Relaxed surfaces of NbAs2 (C2/m)

Miller indices refer to the conventional cell with roughly a = 9.4 Å, b = 3.4 Å, c = 7.8 Å, beta = 119.4°. A slab's termination, or an adsorbate's site, needn't be the most stable one. Unless it was free, the lattice is the bulk crystal's, which may come from another functional.

A (20-1) slab (8 As and 4 Nb atoms), relaxed in RPBE:
12
Lattice="3.4346 0 0 1.7173 6.9489 0 0 0 22.2697" pbc="T T F"
As 3.435 1.081 7.376
As 1.717 4.157 7.649
Nb 3.435 6.149 8.269
Nb 1.717 1.968 9.329
As 3.435 3.984 9.798
As 3.435 0.002 10.199
As 1.717 1.744 12.071
As 3.435 4.711 12.472
Nb 1.717 6.726 12.941
Nb 3.435 2.545 14.001
As 1.717 4.537 14.621
As 1.717 0.664 14.894

A (20-1) slab with O added as an adsorbate (16 As, 8 Nb and 1 O atoms), relaxed in RPBE with the first 12 atoms held:
25
Lattice="6.8692 0 0 1.7173 6.9489 0 0 0 22.2697" pbc="T T F"
As 3.435 1.081 6.126
As 6.869 1.081 6.126
As 1.717 4.157 6.399
As 5.152 4.157 6.399
Nb 3.435 6.149 7.019
Nb 6.869 6.149 7.019
Nb 1.717 1.968 8.079
Nb 5.152 1.968 8.079
As 3.435 3.984 8.548
As 6.869 3.984 8.548
As 0 0.002 8.949
As 3.435 0.002 8.949
As 1.7 1.745 10.84
As 5.17 1.728 10.832
As 3.434 4.683 11.201
As 6.879 4.685 11.22
Nb 1.743 6.693 11.698
Nb 5.13 6.74 11.652
Nb 3.507 2.526 12.816
Nb 6.803 2.539 12.811
As 5.122 4.663 13.3
As 1.726 4.447 13.412
As 1.725 0.63 13.655
As 5.172 0.064 13.772
O 5.158 1.995 14.033

A (20-1) slab with O added as an adsorbate (16 As, 8 Nb and 1 O atoms), relaxed in RPBE with the first 12 atoms held:
25
Lattice="6.8692 0 0 1.7173 6.9489 0 0 0 22.2697" pbc="T T F"
As 3.435 1.081 6.126
As 6.869 1.081 6.126
As 1.717 4.157 6.399
As 5.152 4.157 6.399
Nb 3.435 6.149 7.019
Nb 6.869 6.149 7.019
Nb 1.717 1.968 8.079
Nb 5.152 1.968 8.079
As 3.435 3.984 8.548
As 6.869 3.984 8.548
As 0 0.002 8.949
As 3.435 0.002 8.949
As 1.715 1.678 10.831
As 5.154 1.688 10.833
As 6.861 4.68 11.163
As 3.45 4.632 11.34
Nb 1.727 6.657 11.635
Nb 5.152 6.737 11.705
Nb 6.868 2.5 12.749
As 1.684 4.599 13.386
As 5.211 4.596 13.373
Nb 3.447 2.547 13.534
As 1.62 0.53 13.643
As 5.255 0.511 13.618
O 3.455 2.536 15.254

A (20-1) slab (16 As and 8 Nb atoms), relaxed in RPBE with the first 12 atoms held:
24
Lattice="6.8692 0 0 1.7173 6.9489 0 0 0 22.2697" pbc="T T F"
As 3.435 1.081 6.126
As 6.869 1.081 6.126
As 1.717 4.157 6.399
As 5.152 4.157 6.399
Nb 3.435 6.149 7.019
Nb 6.869 6.149 7.019
Nb 1.717 1.968 8.079
Nb 5.152 1.968 8.079
As 3.435 3.984 8.548
As 6.869 3.984 8.548
As 0 0.002 8.949
As 3.435 0.002 8.949
As 1.717 1.751 10.822
As 5.152 1.752 10.822
As 3.44 4.719 11.225
As 6.876 4.719 11.222
Nb 1.716 6.735 11.693
Nb 5.153 6.733 11.692
Nb 3.437 2.555 12.751
Nb 6.871 2.554 12.751
As 1.714 4.546 13.374
As 5.149 4.544 13.376
As 1.72 0.673 13.643
As 5.154 0.672 13.642
